Relaxed structures from a DFT study of atomic H adsorbed on Rh(111)

They can include metastable forms and reference structures, such as a clean host or a free molecule. Learned potentials proposed many of the starting structures, and made any amorphous part.

A slab (HRh64), relaxed in rev-vdW-DF2 with the first 32 atoms held:
65
Lattice="10.7803 0 0 -5.3901 9.336 0 0 0 22.5" pbc="T T F"
Rh 0 1.556 6
Rh 2.695 1.556 6
Rh 5.39 1.556 6
Rh 8.085 1.556 6
Rh -1.347 3.89 6
Rh 1.347 3.89 6
Rh 4.043 3.89 6
Rh 6.738 3.89 6
Rh -2.695 6.224 6
Rh 0 6.224 6
Rh 2.695 6.224 6
Rh 5.39 6.224 6
Rh -4.043 8.558 6
Rh -1.348 8.558 6
Rh 1.348 8.558 6
Rh 4.043 8.558 6
Rh 1.347 0.778 8.2
Rh 4.043 0.778 8.2
Rh 6.738 0.778 8.2
Rh 9.433 0.778 8.2
Rh 0 3.112 8.2
Rh 2.695 3.112 8.2
Rh 5.39 3.112 8.2
Rh 8.085 3.112 8.2
Rh -1.347 5.446 8.2
Rh 1.347 5.446 8.2
Rh 4.043 5.446 8.2
Rh 6.738 5.446 8.2
Rh -2.695 7.78 8.2
Rh 0 7.78 8.2
Rh 2.695 7.78 8.2
Rh 5.39 7.78 8.2
Rh 2.688 0.002 10.366
Rh 5.386 0.001 10.364
Rh 8.078 0 10.373
Rh 10.772 0.002 10.364
Rh 1.341 2.336 10.366
Rh 4.036 2.336 10.366
Rh 6.733 2.335 10.366
Rh 9.425 2.335 10.367
Rh -0.006 4.672 10.367
Rh 2.689 4.672 10.365
Rh 5.382 4.672 10.367
Rh 8.078 4.67 10.364
Rh -1.353 7.004 10.366
Rh 1.343 7.006 10.373
Rh 4.034 7.005 10.371
Rh 6.729 7.005 10.366
Rh -0.008 1.562 12.531
Rh 2.687 1.559 12.532
Rh 5.38 1.565 12.531
Rh 8.076 1.575 12.537
Rh -1.358 3.895 12.531
Rh 1.337 3.891 12.531
Rh 4.035 3.892 12.531
Rh 6.729 3.894 12.531
Rh -2.704 6.228 12.531
Rh -0.023 6.221 12.536
Rh 5.393 6.221 12.537
Rh -4.051 8.562 12.531
Rh -1.361 8.56 12.531
Rh 2.689 6.198 12.555
Rh 1.307 8.581 12.562
Rh 4.059 8.573 12.556
H 2.667 7.79 13.516

A slab (HRh64), relaxed in rev-vdW-DF2 with the first 32 atoms held:
65
Lattice="10.7803 0 0 -5.3901 9.336 0 0 0 22.5" pbc="T T F"
Rh 0 1.556 6
Rh 2.695 1.556 6
Rh 5.39 1.556 6
Rh 8.085 1.556 6
Rh -1.347 3.89 6
Rh 1.347 3.89 6
Rh 4.043 3.89 6
Rh 6.738 3.89 6
Rh -2.695 6.224 6
Rh 0 6.224 6
Rh 2.695 6.224 6
Rh 5.39 6.224 6
Rh -4.043 8.558 6
Rh -1.348 8.558 6
Rh 1.348 8.558 6
Rh 4.043 8.558 6
Rh 1.347 0.778 8.2
Rh 4.043 0.778 8.2
Rh 6.738 0.778 8.2
Rh 9.433 0.778 8.2
Rh 0 3.112 8.2
Rh 2.695 3.112 8.2
Rh 5.39 3.112 8.2
Rh 8.085 3.112 8.2
Rh -1.347 5.446 8.2
Rh 1.347 5.446 8.2
Rh 4.043 5.446 8.2
Rh 6.738 5.446 8.2
Rh -2.695 7.78 8.2
Rh 0 7.78 8.2
Rh 2.695 7.78 8.2
Rh 5.39 7.78 8.2
Rh 2.686 0.004 10.365
Rh 5.383 0.005 10.367
Rh 8.081 0.003 10.365
Rh 10.773 0.004 10.372
Rh 1.339 2.336 10.368
Rh 4.034 2.337 10.365
Rh 6.732 2.337 10.366
Rh 9.428 2.336 10.365
Rh -0.006 4.672 10.364
Rh 2.687 4.673 10.366
Rh 5.384 4.674 10.365
Rh 8.078 4.672 10.367
Rh -1.355 7.006 10.365
Rh 1.341 7.005 10.364
Rh 4.037 7.008 10.368
Rh 6.73 7.008 10.365
Rh 2.697 1.569 12.528
Rh 5.378 1.562 12.53
Rh 8.062 1.57 12.529
Rh -1.356 3.896 12.53
Rh 1.337 3.899 12.531
Rh 4.034 3.895 12.529
Rh 6.727 3.897 12.53
Rh -2.705 6.228 12.531
Rh -0.012 6.231 12.529
Rh 2.682 6.229 12.531
Rh 5.38 6.215 12.528
Rh -1.356 8.565 12.531
Rh 1.338 8.562 12.53
Rh -0.014 1.59 12.563
Rh -4.025 8.548 12.567
Rh 4.006 8.553 12.563
H -5.379 9.33 13.517

A slab (HRh64), relaxed in rev-vdW-DF2 with the first 32 atoms held:
65
Lattice="10.7803 0 0 -5.3901 9.336 0 0 0 22.5" pbc="T T F"
Rh 0 1.556 6
Rh 2.695 1.556 6
Rh 5.39 1.556 6
Rh 8.085 1.556 6
Rh -1.347 3.89 6
Rh 1.347 3.89 6
Rh 4.043 3.89 6
Rh 6.738 3.89 6
Rh -2.695 6.224 6
Rh 0 6.224 6
Rh 2.695 6.224 6
Rh 5.39 6.224 6
Rh -4.043 8.558 6
Rh -1.348 8.558 6
Rh 1.348 8.558 6
Rh 4.043 8.558 6
Rh 1.347 0.778 8.2
Rh 4.043 0.778 8.2
Rh 6.738 0.778 8.2
Rh 9.433 0.778 8.2
Rh 0 3.112 8.2
Rh 2.695 3.112 8.2
Rh 5.39 3.112 8.2
Rh 8.085 3.112 8.2
Rh -1.347 5.446 8.2
Rh 1.347 5.446 8.2
Rh 4.043 5.446 8.2
Rh 6.738 5.446 8.2
Rh -2.695 7.78 8.2
Rh 0 7.78 8.2
Rh 2.695 7.78 8.2
Rh 5.39 7.78 8.2
Rh 2.691 0.002 10.365
Rh 5.383 0.001 10.368
Rh 8.078 0.002 10.365
Rh 10.776 0.002 10.365
Rh 1.341 2.337 10.367
Rh 4.037 2.337 10.364
Rh 6.731 2.338 10.366
Rh 9.427 2.339 10.365
Rh -0.007 4.673 10.365
Rh 2.689 4.672 10.365
Rh 5.385 4.671 10.364
Rh 8.08 4.673 10.368
Rh -1.354 7.006 10.372
Rh 1.34 7.005 10.365
Rh 4.037 7.006 10.367
Rh 6.734 7.004 10.365
Rh -0.009 1.562 12.53
Rh 2.689 1.561 12.53
Rh 5.382 1.563 12.531
Rh 8.079 1.56 12.53
Rh -1.355 3.88 12.528
Rh 1.34 3.893 12.531
Rh 4.033 3.895 12.529
Rh 6.727 3.893 12.531
Rh 2.689 6.23 12.531
Rh 5.383 6.227 12.53
Rh -4.064 8.57 12.529
Rh 1.352 8.57 12.528
Rh 4.033 8.562 12.53
Rh -2.73 6.218 12.564
Rh 0.02 6.212 12.566
Rh -1.36 8.591 12.564
H -1.336 6.995 13.517
